Relaxed point defects in La2SiTeO4 (Pbcm)

Each is one defect in a periodic cell, named by the atoms that it adds and removes. Nearby atoms may have rearranged, and its site needn't be the most stable one. Unless it was free, the lattice is the bulk crystal's, which may come from another functional.

Ca in place of one La atom (CaLa15O32Si8Te8, charge -1), relaxed in r2SCAN:
64
Lattice="6.4321 -7.3743 0 -6.4321 -7.3743 0 0 0 -11.3854" pbc="T T T"
La 0.748 -12.917 -11.361
Si -3.935 -9.206 -11.377
Si 2.501 -9.232 -11.381
Si -2.467 -5.565 -11.364
La 0.72 -5.55 -11.36
Si 3.953 -5.531 -11.384
La -0.71 -1.868 -11.358
La -0.727 -9.202 -11.319
O 1.532 -10.481 -10.974
O -1.463 -6.8 -11.023
O 4.924 -6.782 -10.983
O 1.521 -3.085 -10.983
O 3.526 -9.071 -10.095
O -2.925 -9.039 -10.091
O -3.495 -5.411 -10.091
O 2.933 -5.363 -10.096
Te -0.619 -11.583 -8.539
La 2.551 -10.806 -8.539
Te -5.817 -7.891 -8.538
Te 0.616 -7.9 -8.539
Ca -2.55 -7.075 -8.54
La 3.917 -7.064 -8.539
Te -0.597 -4.213 -8.541
La 2.514 -3.331 -8.539
O 3.526 -9.07 -6.982
O -2.927 -9.038 -6.986
O -3.493 -5.411 -6.986
O 2.935 -5.363 -6.98
O 1.531 -10.482 -6.101
O -1.461 -6.801 -6.053
O 4.925 -6.783 -6.093
O 1.52 -3.085 -6.093
La -0.726 -9.206 -5.761
La 0.747 -12.915 -5.715
Si -3.937 -9.207 -5.701
Si 2.501 -9.233 -5.696
Si -2.466 -5.566 -5.713
La 0.722 -5.553 -5.716
Si 3.955 -5.531 -5.692
La -0.709 -1.871 -5.72
O -1.503 -11.658 -5.293
O -4.925 -7.971 -5.287
O 1.529 -7.982 -5.297
O -1.507 -4.296 -5.304
O -2.918 -9.374 -4.407
O 3.521 -9.39 -4.405
O -3.485 -5.716 -4.408
O 2.936 -5.698 -4.402
La -2.485 -11.367 -2.847
Te 0.634 -10.526 -2.845
La -3.912 -7.688 -2.846
La 2.513 -7.694 -2.846
Te -0.586 -6.827 -2.846
Te 5.817 -6.823 -2.846
La -2.495 -4.021 -2.845
Te 0.626 -3.145 -2.845
O -2.918 -9.372 -1.285
O 3.522 -9.388 -1.287
O -3.486 -5.715 -1.283
O 2.934 -5.695 -1.289
O -1.505 -11.657 -0.4
O -4.924 -7.972 -0.407
O 1.53 -7.981 -0.396
O -1.51 -4.295 -0.389

Ca in place of one La atom (CaLa15O32Si8Te8, charge +1), loosely relaxed in r2SCAN:
64
Lattice="6.4321 -7.3743 0 -6.4321 -7.3743 0 0 0 -11.3854" pbc="T T T"
Si -3.953 -9.198 -11.358
Si 2.456 -9.205 -11.379
Si -2.457 -5.528 -11.359
O -1.458 -6.764 -11.04
O 5 -6.783 -10.997
O 1.549 -3.12 -11.038
O 1.458 -10.424 -10.944
O 3.466 -9.051 -10.092
O -2.94 -9.019 -10.068
O -3.479 -5.375 -10.075
O 2.989 -5.396 -10.108
Te -0.472 -11.809 -8.542
La 2.566 -10.838 -8.54
Te 0.513 -7.558 -8.539
Ca -2.654 -7.142 -8.538
La 3.895 -7.126 -8.539
Te -0.288 -4.52 -8.54
La 2.762 -3.454 -8.538
Te 0.174 -1.51 -8.535
O -2.941 -9.019 -7.009
O 3.464 -9.05 -6.986
O -3.48 -5.375 -7.002
O 2.991 -5.397 -6.969
O 1.457 -10.424 -6.132
O 5.003 -6.783 -6.078
O -1.458 -6.764 -6.037
O 1.55 -3.122 -6.037
Si -3.953 -9.199 -5.719
Si 2.455 -9.206 -5.698
La -0.752 -9.08 -5.659
Si -2.457 -5.527 -5.718
Si 4.003 -5.547 -5.681
La 0.752 -12.789 -5.578
La 0.777 -5.456 -5.579
La -0.744 -1.753 -5.476
O -4.942 -7.943 -5.363
O -1.492 -11.644 -5.277
O 1.498 -7.952 -5.272
O -1.507 -4.249 -5.319
O 3.464 -9.386 -4.396
O -2.928 -9.325 -4.415
O -3.479 -5.68 -4.41
O 2.988 -5.717 -4.385
La -2.478 -11.365 -2.846
Te 0.636 -10.548 -2.846
La -3.898 -7.683 -2.847
La 2.494 -7.695 -2.845
Te 5.827 -6.876 -2.846
Te -0.631 -6.847 -2.846
La -2.512 -4.022 -2.845
Te 0.662 -3.201 -2.846
O 3.464 -9.386 -1.296
O -2.928 -9.323 -1.276
O -3.478 -5.681 -1.281
O 2.987 -5.715 -1.306
O -1.492 -11.644 -0.415
O 1.5 -7.951 -0.419
O -1.508 -4.249 -0.374
O -4.942 -7.942 -0.33
La -0.744 -1.752 -0.216
La 0.755 -12.79 -0.121
La 0.775 -5.454 -0.115
La -0.753 -9.082 -0.033
Si 4.002 -5.546 -0.01

Ca in place of one La atom (CaLa15O32Si8Te8, atomic moments summing to 0.6 μB), relaxed in r2SCAN:
64
Lattice="6.4321 -7.3743 0 -6.4321 -7.3743 0 0 0 -11.3854" pbc="T T T"
Si -3.946 -9.211 -11.379
La -0.742 -9.151 -11.366
Si 2.492 -9.221 -11.369
Si -2.466 -5.557 -11.365
O -1.465 -6.796 -11.051
O 4.953 -6.775 -10.988
O 1.514 -3.096 -11.008
O 1.511 -10.457 -10.946
O 3.516 -9.07 -10.08
O -2.933 -9.045 -10.093
O -3.496 -5.41 -10.087
O 2.954 -5.369 -10.105
Te -0.569 -11.582 -8.538
La 2.582 -10.843 -8.538
Te 0.541 -7.699 -8.54
Ca -2.687 -7.142 -8.54
La 3.928 -7.076 -8.54
Te -0.474 -4.489 -8.54
La 2.575 -3.378 -8.539
Te 0.52 -0.745 -8.538
O 3.515 -9.069 -6.998
O -2.934 -9.045 -6.984
O -3.496 -5.412 -6.991
O 2.955 -5.369 -6.971
O 1.512 -10.458 -6.129
O 4.955 -6.776 -6.087
O 1.513 -3.097 -6.068
O -1.465 -6.798 -6.025
La 0.749 -12.866 -5.655
Si -3.946 -9.212 -5.698
La -0.74 -9.154 -5.713
Si 2.493 -9.222 -5.708
Si -2.465 -5.559 -5.712
Si 3.973 -5.532 -5.685
La 0.742 -5.503 -5.616
La -0.712 -1.806 -5.619
O -1.492 -11.653 -5.28
O -4.923 -7.965 -5.288
O 1.526 -7.971 -5.298
O -1.514 -4.278 -5.317
O -2.921 -9.37 -4.404
O 3.507 -9.387 -4.41
O -3.488 -5.698 -4.406
O 2.96 -5.704 -4.389
La -2.473 -11.367 -2.845
Te 0.636 -10.545 -2.846
La -3.905 -7.688 -2.846
La 2.512 -7.705 -2.845
Te -0.606 -6.853 -2.846
Te 5.822 -6.863 -2.846
La -2.503 -4.023 -2.846
Te 0.641 -3.18 -2.845
O -2.921 -9.368 -1.288
O 3.506 -9.387 -1.281
O -3.489 -5.696 -1.285
O 2.959 -5.702 -1.302
O -1.494 -11.652 -0.411
O -4.924 -7.964 -0.405
O 1.527 -7.97 -0.394
O -1.515 -4.277 -0.377
La 0.742 -5.501 -0.076
La -0.714 -1.804 -0.075
La 0.75 -12.866 -0.038
Si 3.972 -5.531 -0.006
